Relaxed point defects in Pb4SBr6 (Cm)

Each is one defect in a periodic cell, named by the atoms that it adds and removes. Nearby atoms may have rearranged, and its site needn't be the most stable one. Unless it was free, the lattice is the bulk crystal's, which may come from another functional.

One Br vacancy (Br29Pb20S5, charge +1), relaxed in r2SCAN+rVV10:
54
Lattice="-4.9847 0 8.5118 -9.2167 10.6541 -0.0595 -9.2167 -10.6541 -0.0595" pbc="T T T"
Br -11.758 -4.353 0.792
Br -2.63 -2.068 0.833
Br -2.618 2.076 0.837
Br -11.78 4.358 0.795
Br -15.425 -0.002 1.043
Br -6.31 -6.335 1.103
Br -6.311 -2.186 1.116
Br -6.313 2.197 1.106
Br -6.291 6.336 1.1
Br -17.996 -2.122 2.684
Br -8.984 -0.004 2.68
Br -17.996 2.12 2.696
Br -8.781 -4.329 2.804
Br -8.792 4.329 2.791
Br -13.839 -6.384 3.499
Br -13.853 6.374 3.518
Br -13.835 -2.085 3.557
Br -4.608 -0.003 3.583
Br -13.845 2.075 3.582
Pb -16.371 -4.168 4.104
Pb -7.3 -2.114 4.075
Pb -16.368 0.001 4.136
Pb -7.311 2.114 4.064
Pb -16.378 4.164 4.128
Pb -11.885 -8.502 4.181
Pb -11.885 8.486 4.161
Pb -11.906 -4.235 4.386
Pb -11.911 4.227 4.389
Pb -11.865 -0.007 4.545
Br -19.315 -0.008 5.48
Br -10.009 6.343 5.646
Br -10.02 -6.345 5.664
Br -10.004 2.147 5.749
Br -9.995 -2.147 5.75
Br -16.244 -6.444 6.228
Br -16.251 6.451 6.24
Br -16.369 -2.017 6.349
Br -7.059 0.011 6.312
Br -16.377 2.007 6.365
S -12.846 -8.497 6.843
S -13.026 4.267 6.848
S -12.849 8.49 6.833
S -13.006 -4.269 6.853
S -12.765 0.001 7.046
Pb -19.467 -2.22 7.799
Pb -19.464 2.224 7.822
Pb -23.217 -0.007 8.121
Pb -13.996 -2.205 8.236
Pb -9.864 0.005 8.2
Pb -13.996 2.202 8.244
Pb -14.04 -6.328 8.274
Pb -14.039 6.325 8.279
Pb -9.314 -4.267 8.355
Pb -9.291 4.274 8.36

One Br vacancy (Br29Pb20S5, charge -1), relaxed in r2SCAN+rVV10:
54
Lattice="-4.9847 0 8.5118 -9.2167 10.6541 -0.0595 -9.2167 -10.6541 -0.0595" pbc="T T T"
Br -2.743 -2.175 0.609
Br -2.743 2.175 0.604
Br -15.568 -0.007 0.74
Br -11.827 -4.142 0.776
Br -11.67 -0.004 0.829
Br -11.811 4.136 0.762
Br -6.36 -6.666 0.913
Br -6.377 6.671 0.908
Br -6.354 -2.238 1.293
Br -6.353 2.247 1.296
Br -8.884 -4.501 2.717
Br -18.144 -2.082 2.685
Br -18.142 2.058 2.668
Br -8.89 4.493 2.726
Br -8.736 0.007 2.994
Br -13.752 -6.161 3.448
Br -13.748 6.144 3.419
Br -13.628 -2.06 3.486
Br -4.648 -0.002 3.48
Br -13.637 2.043 3.465
Pb -16.286 -0.008 3.594
Pb -16.341 -4.262 3.847
Pb -16.357 4.249 3.847
Pb -11.925 -8.49 4.383
Pb -11.757 -4.242 4.352
Pb -11.547 -0.005 4.371
Pb -11.769 4.225 4.358
Pb -11.933 8.483 4.372
Pb -6.671 -1.718 5.075
Pb -6.665 1.715 5.087
Br -19.441 -0.008 5.661
Br -10.098 -6.553 5.766
Br -10.126 6.534 5.774
Br -9.887 -2.099 5.883
Br -9.89 2.094 5.888
Br -16.158 -2.021 6.147
Br -16.158 2.008 6.148
Br -16.412 -6.108 6.229
Br -16.415 6.114 6.217
S -13.561 8.488 6.548
S -13.553 -8.505 6.562
S -12.776 -4.231 6.957
S -12.701 0 7.032
S -12.788 4.228 6.963
Pb -5.6 -0.009 7.894
Pb -18.455 -2.071 8.139
Pb -18.453 2.073 8.141
Pb -14.192 -6.329 8.198
Pb -10.011 -4.268 8.16
Pb -10.026 4.288 8.151
Pb -14.204 6.318 8.201
Pb -13.957 -2.117 8.31
Pb -10.103 0.009 8.307
Pb -13.959 2.104 8.324

One S vacancy (Br30Pb20S4, charge +2), relaxed in r2SCAN+rVV10:
54
Lattice="-4.9847 0 8.5118 -9.2167 10.6541 -0.0595 -9.2167 -10.6541 -0.0595" pbc="T T T"
Pb -9.51 -2.601 0.121
Pb -9.481 2.595 0.103
Br -11.813 -4.217 0.767
Br -11.775 -0.008 0.758
Br -11.786 4.212 0.765
Br -2.594 -2.149 0.892
Br -2.585 2.154 0.884
Br -6.458 -1.911 0.954
Br -6.43 1.937 0.98
Br -6.267 -6.4 1.149
Br -15.419 0.004 1.067
Br -6.274 6.399 1.148
Br -17.99 -2.139 2.705
Br -17.988 2.143 2.708
Br -8.826 -4.243 2.774
Br -8.799 0.004 2.757
Br -8.828 4.229 2.793
Br -13.849 -6.448 3.498
Br -4.555 -0.009 3.528
Br -13.849 6.437 3.519
Br -13.811 -2.097 3.608
Br -13.794 2.082 3.597
Pb -11.634 -0.007 3.658
Pb -16.38 0.004 4.045
Pb -7.068 -2.191 4.079
Pb -7.078 2.194 4.098
Pb -11.8 -8.523 4.203
Pb -16.377 -4.252 4.159
Pb -16.377 4.266 4.157
Pb -11.798 8.509 4.2
Pb -11.949 -4.229 4.418
Pb -11.932 4.211 4.41
Br -19.162 0 5.562
Br -9.979 -6.369 5.653
Br -10.178 -2.039 5.681
Br -10.159 2.036 5.689
Br -9.976 6.366 5.652
Br -16.329 -6.455 6.269
Br -16.251 -2.096 6.288
Br -6.969 -0.01 6.287
Br -16.246 2.117 6.282
Br -16.344 6.478 6.265
S -12.701 -8.557 6.88
S -12.702 8.556 6.88
S -12.941 -4.34 7.019
S -12.925 4.344 7.015
Pb -19.179 -2.188 7.938
Pb -19.168 2.196 7.935
Pb -10.234 -4.104 8.042
Pb -10.21 4.12 8.045
Pb -14.032 -6.584 8.247
Pb -23.101 -0.003 8.165
Pb -14.039 6.577 8.24
Pb -9.173 0.005 8.375

One S vacancy (Br30Pb20S4, charge -2, atomic moments summing to 0.9 μB), loosely relaxed in r2SCAN+rVV10:
54
Lattice="-4.9847 0 8.5118 -9.2167 10.6541 -0.0595 -9.2167 -10.6541 -0.0595" pbc="T T T"
Br -11.899 0.011 0.629
Br -11.996 -4.393 0.668
Br -12.002 4.383 0.671
Br -2.611 -2.148 0.767
Br -2.602 2.148 0.772
Br -6.385 -6.28 0.984
Br -6.306 -1.991 1.005
Br -15.49 0.022 1.028
Br -6.294 1.999 1.024
Br -6.391 6.267 1.001
Br -8.887 -4.251 2.696
Br -18.015 -2.161 2.709
Br -8.918 0.014 2.715
Br -17.998 2.157 2.719
Br -8.905 4.248 2.713
Br -13.91 -2.318 3.265
Br -13.904 2.312 3.344
Br -13.773 -6.431 3.538
Br -13.791 6.428 3.532
Br -4.547 -0.011 3.562
Pb -16.376 -4.221 3.906
Pb -16.349 4.237 3.88
Pb -7.312 -2.148 4.015
Pb -7.313 2.16 4.036
Pb -15.863 0.008 4.21
Pb -11.897 -4.182 4.365
Pb -11.895 4.179 4.371
Pb -11.854 -8.555 4.462
Pb -11.866 8.538 4.499
Br -10.044 -6.36 5.706
Br -9.985 -2.055 5.665
Br -19.211 -0.009 5.748
Br -9.998 2.049 5.665
Br -10.038 6.366 5.719
Pb -12.994 -0.036 5.945
Br -16.313 -6.398 6.157
Br -16.308 -2.253 6.224
Br -6.943 0.007 6.237
Br -16.302 2.268 6.225
Br -16.309 6.409 6.156
S -12.882 -8.505 6.944
S -12.826 -4.158 6.901
S -12.815 4.167 6.914
S -12.897 8.5 6.971
Pb -9.836 -4.153 7.993
Pb -9.889 4.171 7.975
Pb -14.055 -6.306 8.138
Pb -18.745 -2.18 8.234
Pb -23.144 0.008 8.247
Pb -9.209 0.013 8.207
Pb -18.777 2.194 8.154
Pb -14.07 6.299 8.16
Pb -14.061 -2.005 8.299
Pb -14.037 1.95 8.266

One S vacancy (Br30Pb20S4, charge -1, atomic moments summing to 0.4 μB), loosely relaxed in r2SCAN+rVV10:
54
Lattice="-4.9847 0 8.5118 -9.2167 10.6541 -0.0595 -9.2167 -10.6541 -0.0595" pbc="T T T"
Br -11.988 -4.293 0.706
Br -11.905 0.008 0.675
Br -11.98 4.296 0.711
Br -2.601 -2.226 0.813
Br -2.612 2.234 0.816
Br -6.363 -6.396 1.037
Br -6.284 -2.018 1.021
Br -15.524 0.008 1.012
Br -6.296 2.021 1.038
Br -6.372 6.392 1.066
Br -8.853 -4.246 2.7
Br -18.074 -2.155 2.695
Br -18.073 2.157 2.685
Br -8.92 0.009 2.756
Br -8.88 4.253 2.752
Br -13.816 -6.352 3.522
Br -13.933 -2.128 3.516
Br -4.571 -0.01 3.534
Br -13.926 2.123 3.537
Br -13.81 6.345 3.521
Pb -16.477 0.007 3.941
Pb -16.369 -4.267 4.011
Pb -7.291 -2.12 3.992
Pb -7.289 2.123 4.002
Pb -16.347 4.277 3.956
Pb -11.889 -4.139 4.334
Pb -11.895 4.114 4.342
Pb -11.91 -8.502 4.443
Pb -11.907 8.491 4.454
Pb -12.531 -0.038 5.608
Br -10.039 -6.361 5.672
Br -19.256 0.001 5.659
Br -10.033 6.37 5.697
Br -9.993 -2.063 5.777
Br -10.014 2.042 5.799
Br -16.338 -6.398 6.192
Br -16.312 -2.142 6.214
Br -16.323 2.177 6.204
Br -16.32 6.396 6.18
Br -6.991 0.002 6.258
S -12.931 -8.501 6.908
S -12.779 -4.225 6.895
S -12.777 4.233 6.909
S -12.92 8.502 6.923
Pb -13.91 1.957 8.038
Pb -9.841 -4.244 8.05
Pb -13.902 -1.98 8.076
Pb -9.88 4.25 8.056
Pb -14.048 -6.326 8.155
Pb -18.686 -2.151 8.187
Pb -23.166 0.003 8.179
Pb -18.688 2.153 8.171
Pb -14.053 6.332 8.169
Pb -9.145 0.008 8.367

One S vacancy (Br30Pb20S4, charge -3, atomic moments summing to 0.5 μB), loosely relaxed in r2SCAN+rVV10:
54
Lattice="-4.9847 0 8.5118 -9.2167 10.6541 -0.0595 -9.2167 -10.6541 -0.0595" pbc="T T T"
Br -11.975 0.02 0.553
Br -11.954 -4.357 0.708
Br -2.639 -2.191 0.717
Br -2.673 2.215 0.706
Br -11.951 4.341 0.711
Br -6.353 -6.263 0.983
Br -6.33 6.273 1.005
Br -6.299 -2.185 1.063
Br -15.572 0.01 1.069
Br -6.305 2.186 1.066
Br -18.103 -2.169 2.628
Br -18.111 2.168 2.625
Br -8.87 -4.312 2.732
Br -8.871 -0.007 2.697
Br -8.868 4.309 2.72
Br -13.825 -2.27 3.267
Br -13.829 2.289 3.307
Br -13.759 -6.458 3.533
Br -13.764 6.439 3.512
Br -4.574 -0.005 3.564
Pb -16.412 4.124 3.838
Pb -16.418 -4.124 3.852
Pb -7.316 -2.103 4.069
Pb -7.32 2.108 4.076
Pb -11.895 -4.243 4.344
Pb -11.873 4.24 4.305
Pb -11.827 -8.56 4.395
Pb -11.836 8.54 4.42
Pb -15.293 0.015 4.639
Br -9.952 -2.166 5.63
Br -9.972 2.16 5.614
Br -10.043 -6.394 5.687
Br -19.227 -0.011 5.743
Br -10.021 6.392 5.677
Br -16.261 -6.354 6.137
Br -16.245 6.35 6.142
Br -7.064 0.013 6.245
Br -16.369 -2.291 6.256
Br -16.369 2.301 6.251
Pb -12.92 -0.035 6.568
S -12.956 -4.362 6.809
S -12.887 4.36 6.804
S -12.853 -8.548 6.94
S -12.884 8.542 6.935
Pb -10.06 0.007 7.918
Pb -9.395 -4.198 8.112
Pb -19.015 2.099 8.129
Pb -9.476 4.218 8.071
Pb -14.061 -6.424 8.202
Pb -14.028 -2.342 8.2
Pb -18.889 -2.067 8.214
Pb -23.247 -0.007 8.193
Pb -13.999 2.331 8.157
Pb -14.029 6.405 8.196

One Pb vacancy (Br30Pb19S5, charge -2), loosely relaxed in r2SCAN+rVV10:
54
Lattice="-4.9847 0 8.5118 -9.2167 10.6541 -0.0595 -9.2167 -10.6541 -0.0595" pbc="T T T"
Br -11.907 -4.21 0.729
Br -11.942 0.014 0.664
Br -11.902 4.188 0.748
Br -2.552 -2.29 0.874
Br -15.571 0.007 0.938
Br -2.582 2.303 0.869
Br -6.334 -6.337 0.995
Br -6.312 6.344 1.015
Br -6.305 -2.234 1.135
Br -6.318 2.216 1.133
Br -17.975 -2.078 2.744
Br -17.99 2.071 2.734
Br -8.846 -4.265 2.788
Br -8.878 -0.007 2.805
Br -8.836 4.268 2.795
Br -13.876 -2.125 3.442
Br -13.819 -6.37 3.54
Br -13.874 2.133 3.469
Br -13.817 6.351 3.525
Br -4.616 -0.009 3.615
Pb -16.25 -4.158 3.917
Pb -16.257 4.155 3.894
Pb -16.091 0.005 3.973
Pb -7.258 -2.112 4.14
Pb -7.255 2.106 4.134
Pb -11.905 -8.508 4.428
Pb -11.905 8.49 4.442
Pb -11.936 -4.131 4.513
Pb -11.919 4.129 4.498
Br -10.077 -6.384 5.736
Br -19.278 -0.005 5.692
Br -10.003 2.184 5.74
Br -10.054 6.391 5.74
Br -9.965 -2.222 5.754
Br -16.277 -6.322 6.202
Br -16.293 -2.103 6.219
Br -16.299 2.13 6.212
Br -16.254 6.297 6.207
Br -7.162 0.007 6.335
S -12.976 -8.518 6.903
S -13.085 -4.198 6.899
S -12.989 -0.018 6.924
S -13.017 4.194 6.916
S -12.992 8.509 6.902
Pb -10.41 -0.014 7.833
Pb -18.779 -2.121 8.122
Pb -18.833 2.139 8.091
Pb -9.339 -4.206 8.241
Pb -9.407 4.193 8.206
Pb -14.065 -6.384 8.251
Pb -14.072 -2.093 8.324
Pb -4.891 -0.004 8.252
Pb -14.064 2.072 8.298
Pb -14.034 6.362 8.26

One Pb vacancy (Br30Pb19S5, charge -1, atomic moments summing to 0.7 μB), relaxed in r2SCAN+rVV10:
54
Lattice="-4.9847 0 8.5118 -9.2167 10.6541 -0.0595 -9.2167 -10.6541 -0.0595" pbc="T T T"
Br -11.93 0.013 0.65
Br -11.886 -4.183 0.751
Br -11.88 4.16 0.76
Br -2.551 -2.271 0.884
Br -2.579 2.286 0.877
Br -6.342 -6.335 0.996
Br -15.565 0 0.957
Br -6.318 6.339 1.007
Br -6.318 -2.228 1.116
Br -6.335 2.22 1.109
Br -17.981 -2.078 2.741
Br -17.992 2.074 2.733
Br -8.864 -4.239 2.78
Br -8.879 -0.005 2.804
Br -8.856 4.241 2.781
Br -13.815 -6.374 3.535
Br -13.884 -2.138 3.464
Br -13.884 2.141 3.488
Br -13.812 6.35 3.514
Br -4.627 -0.008 3.61
Pb -16.273 -4.175 3.894
Pb -16.272 4.169 3.887
Pb -16.127 0 3.977
Pb -7.268 -2.098 4.141
Pb -7.26 2.094 4.135
Pb -11.902 -8.514 4.423
Pb -11.933 -4.135 4.447
Pb -11.918 4.125 4.435
Pb -11.898 8.491 4.425
Br -10.099 -6.369 5.739
Br -19.265 -0.009 5.695
Br -10.077 6.372 5.737
Br -10.008 -2.211 5.776
Br -10.036 2.182 5.758
Br -16.266 -6.317 6.204
Br -16.279 -2.139 6.215
Br -16.299 2.144 6.21
Br -16.252 6.308 6.207
Br -7.176 0.007 6.348
S -12.974 -8.527 6.912
S -13.032 -4.226 6.934
S -13.011 4.227 6.918
S -12.985 8.518 6.903
S -12.974 -0.011 6.968
Pb -10.327 -0.007 7.873
Pb -18.778 -2.114 8.122
Pb -18.843 2.129 8.092
Pb -14.05 2.141 8.245
Pb -9.374 4.204 8.217
Pb -14.078 -6.442 8.278
Pb -9.312 -4.214 8.252
Pb -14.063 -2.145 8.296
Pb -4.888 -0.007 8.263
Pb -14.046 6.418 8.273

One interstitial Br atom (Br31Pb20S5, charge +1), relaxed in r2SCAN+rVV10:
56
Lattice="-4.9847 0 8.5118 -9.2167 10.6541 -0.0595 -9.2167 -10.6541 -0.0595" pbc="T T T"
Br -11.92 -4.158 0.768
Br -2.703 -2.169 0.774
Br -2.704 2.186 0.77
Br -11.92 4.191 0.752
Br -15.397 -0.002 1.024
Br -6.321 -6.433 1.132
Br -6.298 -2.159 1.129
Br -6.296 2.172 1.126
Br -6.322 6.432 1.13
Br -11.794 -1.222 1.175
Br -11.795 1.233 1.175
Br -18.077 -2.102 2.61
Br -18.075 2.102 2.614
Br -8.83 -4.258 2.734
Br -8.831 4.252 2.735
Br -8.76 0.009 2.809
Br -13.83 -6.324 3.537
Br -4.63 -0.002 3.543
Br -13.831 6.314 3.54
Br -13.943 -2.136 3.804
Br -13.948 2.125 3.811
Pb -11.904 -8.492 4.138
Pb -16.463 -4.182 4.087
Pb -7.236 -2.173 4.142
Pb -16.456 0.001 4.086
Pb -7.23 2.178 4.147
Pb -16.459 4.181 4.095
Pb -11.907 8.483 4.128
Pb -11.863 4.194 4.247
Pb -11.865 -4.208 4.259
Pb -11.9 -0.009 4.556
Br -10.039 -6.378 5.546
Br -19.321 -0.002 5.465
Br -10.04 6.378 5.536
Br -9.964 -2.134 5.753
Br -9.961 2.128 5.752
Br -16.287 -6.296 6.262
Br -16.417 -2.072 6.281
Br -7.012 0.003 6.342
Br -16.416 2.074 6.289
Br -16.291 6.311 6.264
S -12.83 -8.517 6.818
S -12.829 8.515 6.817
S -12.665 -4.337 6.9
S -12.665 4.332 6.889
S -12.766 0.001 7.044
Pb -19.357 -2.205 7.783
Pb -19.35 2.208 7.789
Pb -9.81 -4.257 8.129
Pb -23.159 -0.004 8.147
Pb -9.818 4.265 8.109
Pb -13.982 -6.39 8.19
Pb -13.913 -2.24 8.154
Pb -13.909 2.238 8.154
Pb -13.982 6.382 8.185
Pb -9.525 0.008 8.298

One interstitial Br atom (Br31Pb20S5, charge -1), loosely relaxed in r2SCAN+rVV10:
56
Lattice="-4.9847 0 8.5118 -9.2167 10.6541 -0.0595 -9.2167 -10.6541 -0.0595" pbc="T T T"
Br -12.058 -4.155 0.671
Br -2.651 -2.073 0.705
Br -11.865 -0.024 0.653
Br -2.862 2.043 0.709
Br -11.96 4.261 0.725
Br -15.477 -0.119 1.024
Br -6.39 6.411 1.05
Br -6.252 -2.002 1.094
Br -6.394 2.14 1.062
Br -6.404 -6.398 1.23
Br -10.56 -6.384 2.639
Br -18.035 1.541 2.684
Br -8.942 4.266 2.727
Br -8.792 -3.682 2.772
Br -18.039 -2.162 2.756
Br -8.821 0.033 2.817
Br -13.765 6.477 3.446
Br -13.802 -2.189 3.495
Br -13.753 2.032 3.457
Br -4.577 0.073 3.56
Br -13.921 -6.398 3.652
Pb -7.945 -6.386 3.866
Pb -16.452 -4.316 3.982
Pb -16.184 -0.083 4.127
Pb -7.236 2.19 4.06
Pb -6.954 -2.031 4.201
Pb -11.985 4.261 4.349
Pb -11.83 -8.548 4.408
Pb -11.843 -0.054 4.396
Pb -11.85 8.566 4.389
Pb -11.887 -4.25 4.464
Br -10.069 2.155 5.671
Br -10.066 6.378 5.68
Br -9.957 -2.126 5.827
Br -19.183 -0.012 5.763
Br -10.116 -6.376 6.041
Br -16.343 2.243 6.127
Br -16.337 6.287 6.135
Br -16.255 -2.261 6.235
Br -16.405 -6.384 6.255
Br -7.064 0.151 6.296
S -12.956 0.019 6.838
S -13 8.5 6.804
S -12.848 4.263 6.905
S -12.789 -8.577 6.977
S -12.824 -4.219 7.012
Pb -14.006 -6.418 8.137
Pb -18.761 -2.136 8.07
Pb -9.623 0.038 8.121
Pb -14.082 2.135 8.13
Pb -14.075 6.384 8.133
Pb -23.201 -0.029 8.172
Pb -18.872 2.084 8.207
Pb -9.761 4.277 8.165
Pb -9.583 -4.195 8.289
Pb -13.983 -2.101 8.263

One interstitial S atom (Br30Pb20S6, charge -2), loosely relaxed in r2SCAN+rVV10:
56
Lattice="-4.9847 0 8.5118 -9.2167 10.6541 -0.0595 -9.2167 -10.6541 -0.0595" pbc="T T T"
Pb -4.422 4.26 0.472
Br -11.794 -3.946 0.721
Br -12.004 4.292 0.654
Br -2.807 -2.104 0.81
Br -12.034 -0.03 0.755
Br -2.552 1.811 0.798
Br -15.625 -0.11 0.938
Br -6.397 -2.016 0.981
Br -6.427 -6.359 1.109
Br -15.401 -4.023 1.274
Br -6.191 1.865 1.316
Br -8.96 0.061 2.647
Br -18.139 2.06 2.642
Br -8.936 -4.171 2.694
Br -8.863 4.274 2.724
Br -8.945 8.46 2.676
Br -14.025 2.059 3.347
Br -14.047 6.477 3.392
Br -13.879 -6.409 3.622
Br -13.81 -2.061 3.666
Br -4.574 -0.073 3.741
Pb -7.261 -2.158 3.922
Pb -16.478 0.042 3.885
Pb -16.556 -4.241 4.122
Pb -7.359 2.122 4.149
Pb -11.923 0.103 4.274
Pb -16.445 4.281 4.332
Pb -11.912 8.405 4.281
Pb -11.911 -4.198 4.441
Pb -11.901 -8.592 4.469
Pb -12.106 4.264 4.89
Br -10.19 -2.035 5.616
Br -19.404 -0.108 5.555
Br -9.964 2.045 5.65
Br -9.942 6.463 5.662
Br -10.103 -6.38 5.823
S -14.443 4.235 6.138
Br -16.339 -2.019 6.186
Br -7.109 -0.094 6.235
Br -16.62 1.828 6.229
Br -16.424 -6.405 6.331
Br -7.362 -3.936 6.278
S -12.872 0.156 6.826
S -12.825 8.356 6.848
S -12.954 -8.564 6.949
S -12.971 -4.218 6.922
S -11.812 4.254 7.58
Pb -18.907 -2.145 8.001
Pb -14.061 -1.976 8.149
Pb -9.613 0.014 8.083
Pb -13.837 2.343 8.113
Pb -13.824 6.144 8.109
Pb -14.05 10.497 8.149
Pb -14.05 -6.389 8.22
Pb -9.699 -4.254 8.263
Pb -18.879 2.148 8.289

One interstitial S atom (Br30Pb20S6, charge -1, atomic moments summing to 0.7 μB), relaxed in r2SCAN+rVV10:
56
Lattice="-4.9847 0 8.5118 -9.2167 10.6541 -0.0595 -9.2167 -10.6541 -0.0595" pbc="T T T"
Pb -4.463 4.263 0.302
Br -11.978 4.293 0.672
Br -11.838 -4.089 0.754
Br -2.793 -2.08 0.806
Br -12.014 -0.055 0.753
Br -2.605 1.951 0.827
Br -6.39 -2.045 1.023
Br -15.623 -0.085 0.973
Br -6.406 -6.358 1.144
Br -15.461 -4.067 1.224
Br -6.255 1.921 1.254
Br -8.964 0.036 2.662
Br -18.094 2.131 2.693
Br -8.907 4.277 2.713
Br -8.959 8.484 2.673
Br -8.885 -4.242 2.751
Br -13.959 2.051 3.363
Br -13.968 6.462 3.433
Br -13.852 -6.405 3.481
Br -13.824 -2.107 3.641
Br -4.599 -0.027 3.716
Pb -16.489 0.013 3.933
Pb -7.271 -2.123 3.981
Pb -16.571 -4.241 4.106
Pb -7.37 2.136 4.13
Pb -11.928 0.046 4.296
Pb -16.417 4.283 4.291
Pb -11.918 8.467 4.295
Pb -11.9 -4.23 4.424
Pb -11.902 -8.561 4.461
Pb -12.035 4.26 4.66
Br -19.371 -0.076 5.586
Br -10.146 -2.064 5.65
Br -10.01 2.081 5.663
Br -9.981 6.443 5.659
Br -10.039 -6.383 5.814
Br -16.345 -2.068 6.21
Br -16.571 1.867 6.244
S -14.276 4.187 6.187
Br -16.386 -6.399 6.309
Br -7.293 -3.981 6.294
Br -7.12 -0.039 6.26
S -12.922 -4.249 6.926
S -12.891 0.093 6.856
S -12.835 8.415 6.877
S -12.928 -8.538 6.95
S -12.034 4.296 7.466
Pb -18.955 -2.133 8.019
Pb -9.647 0.002 8.116
Pb -14.034 -6.391 8.231
Pb -14.053 -2.053 8.163
Pb -13.941 2.221 8.157
Pb -13.914 6.261 8.155
Pb -14.048 10.561 8.165
Pb -9.702 -4.255 8.256
Pb -18.856 2.143 8.305

One interstitial Pb atom (Br30Pb21S5, charge +4), loosely relaxed in r2SCAN+rVV10:
56
Lattice="-4.9847 0 8.5118 -9.2167 10.6541 -0.0595 -9.2167 -10.6541 -0.0595" pbc="T T T"
Pb -7.287 4.276 0.351
Br -11.72 -4.212 0.708
Br -2.673 -2.034 0.828
Br -11.895 -0.073 0.775
Br -2.515 2.07 0.779
Br -11.884 4.275 0.86
Br -15.4 -4.159 1.148
Br -6.259 -2.05 1.105
Br -15.468 -0.056 1.065
Br -6.252 -6.383 1.199
Br -6.219 2.004 1.159
Br -8.781 4.263 2.646
Br -8.85 -4.25 2.744
Br -18.119 -2.11 2.716
Br -18.071 2.131 2.689
Br -8.907 -0.028 2.764
Br -13.739 -6.42 3.486
Br -13.906 -2.196 3.488
Br -4.682 0.034 3.596
Br -13.883 2.182 3.628
Br -13.89 6.351 3.628
Pb -11.892 4.264 3.754
Pb -7.2 -2.178 4.015
Pb -16.427 0.062 3.98
Pb -16.485 4.271 4.068
Pb -16.5 -4.035 4.213
Pb -7.26 1.898 4.247
Pb -11.869 -8.545 4.301
Pb -11.878 -4.276 4.293
Pb -12.012 -0.003 4.546
Pb -11.997 8.503 4.569
Br -10.037 -6.389 5.635
Br -10.024 -2.062 5.728
Br -19.221 -0.075 5.679
Br -9.992 2.203 5.709
Br -9.999 6.305 5.737
Br -16.011 -6.404 6.166
Br -16.456 2.124 6.247
Br -16.46 6.438 6.242
Br -16.201 -2.037 6.278
Br -6.985 -0.083 6.334
S -12.737 -8.496 6.936
S -12.742 -4.291 6.929
S -13.596 4.255 6.897
S -13.029 -0.038 7.01
S -13.01 8.564 7.043
Pb -10.031 -4.233 8.03
Pb -18.632 -2.037 8.002
Pb -9.415 -0.069 8.032
Pb -19.25 2.124 7.977
Pb -8.858 4.256 8.113
Pb -13.847 -6.393 8.336
Pb -13.925 -2.239 8.342
Pb -23.142 0.111 8.301
Pb -14.628 1.643 8.346
Pb -14.646 6.889 8.348

One interstitial Pb atom (Br30Pb21S5, charge +2), relaxed in r2SCAN+rVV10:
56
Lattice="-4.9847 0 8.5118 -9.2167 10.6541 -0.0595 -9.2167 -10.6541 -0.0595" pbc="T T T"
Br -11.882 -4.186 0.53
Br -2.748 2.1 0.669
Br -2.689 -2.117 0.811
Br -11.918 -0.004 0.763
Br -11.834 4.258 0.78
Br -6.301 -6.398 1.104
Br -6.334 -2.159 1.107
Br -15.571 0.042 1.069
Br -6.32 2.155 1.125
Br -6.291 6.37 1.136
Pb -11.078 -6.349 2.125
Br -18.072 -2.129 2.691
Br -18.079 2.112 2.711
Br -8.837 4.279 2.735
Br -8.803 -4.218 2.752
Br -8.85 -0.037 2.751
Br -13.824 2.123 3.533
Br -13.818 6.39 3.508
Br -13.781 -6.387 3.59
Br -13.854 -2.142 3.57
Br -4.635 -0.008 3.589
Pb -16.402 4.272 4.047
Pb -16.448 -4.261 4.102
Pb -7.114 -2.031 4.135
Pb -16.409 -0.076 4.095
Pb -7.247 2.14 4.14
Pb -11.859 4.252 4.216
Pb -11.901 -0.023 4.283
Pb -11.884 8.526 4.285
Pb -11.93 -8.64 4.631
Pb -11.897 -4.135 4.647
Br -10.024 2.114 5.601
Br -10.025 6.411 5.613
Br -10.023 -6.394 5.748
Br -9.98 -2.137 5.749
Br -19.211 0.003 5.671
Br -16.275 -6.401 6.204
Br -16.26 2.139 6.248
Br -16.239 6.394 6.249
Br -16.336 -2.105 6.27
Br -7.089 0.009 6.31
S -12.771 0.007 6.927
S -12.792 4.26 6.861
S -12.78 8.527 6.931
S -12.892 -8.6 7.037
S -12.897 -4.191 7.032
Pb -10.112 4.257 7.882
Pb -19.225 -2.052 8.029
Pb -13.89 -6.399 8.104
Pb -9.978 -0.06 8.073
Pb -13.975 2.127 8.223
Pb -13.964 6.387 8.233
Pb -9.437 -4.249 8.329
Pb -14.089 -2.017 8.299
Pb -18.673 2.126 8.267
Pb -14.098 10.544 8.304

One interstitial Pb atom (Br30Pb21S5, charge +3, atomic moments summing to 0.8 μB), loosely relaxed in r2SCAN+rVV10:
56
Lattice="-4.9847 0 8.5118 -9.2167 10.6541 -0.0595 -9.2167 -10.6541 -0.0595" pbc="T T T"
Pb -6.811 4.238 0.102
Br -11.763 -4.15 0.765
Br -2.713 -2.087 0.822
Br -11.951 -0.034 0.759
Br -2.515 2.028 0.824
Br -11.894 4.259 0.9
Br -15.621 -3.863 1.074
Br -6.313 -2.035 1.104
Br -15.526 -0.073 1.074
Br -6.385 1.693 1.149
Br -6.256 -6.373 1.21
Br -8.685 4.254 2.509
Br -18.047 2.143 2.735
Br -8.836 -4.259 2.784
Br -18.187 -2.059 2.777
Br -8.987 -0.075 2.833
Br -13.802 -6.404 3.336
Br -13.842 -2.151 3.567
Br -4.596 -0.01 3.645
Br -13.89 2.167 3.576
Br -13.874 6.361 3.586
Pb -11.898 4.255 3.885
Pb -16.524 -4.098 4.05
Pb -16.417 0.044 4.04
Pb -7.187 -2.159 4.056
Pb -7.318 1.969 4.107
Pb -16.445 4.274 4.102
Pb -11.905 -8.512 4.367
Pb -11.909 -4.291 4.35
Pb -12.014 0.012 4.539
Pb -11.975 8.492 4.543
Br -10.04 -6.387 5.683
Br -10.058 -2.088 5.744
Br -19.254 -0.027 5.685
Br -10.013 2.282 5.784
Br -10.021 6.226 5.795
Br -15.928 -6.387 6.125
Br -16.247 -2.127 6.236
Br -16.453 6.434 6.25
Br -7.008 -0.01 6.289
Br -16.461 2.139 6.266
S -13.118 -0.004 6.948
S -13.592 4.251 6.857
S -12.714 -8.502 6.996
S -12.722 -4.277 6.979
S -13.066 8.542 6.966
Pb -18.686 -2.034 8.027
Pb -19.178 2.098 8.042
Pb -9.982 -4.205 8.067
Pb -9.42 -0.09 8.078
Pb -8.693 4.26 8.127
Pb -13.982 -2.183 8.297
Pb -23.186 0.056 8.254
Pb -14.524 6.709 8.339
Pb -13.812 -6.39 8.371
Pb -14.548 1.803 8.366
